Relaxed crystal structures

GaVO4 (Imma), relaxed in r2SCAN:
{"group": "Imma", "cell": {"a": 6.096, "b": 5.902, "c": 6.783}, "sites": [["Ga", "4a", 0, 0, 0], ["V", "4e", 0, 0.25, 0.4533], ["O", "8h", 0, 0.0235, 0.304], ["O", "8i", 0.2938, 0.25, 0.5174]]}
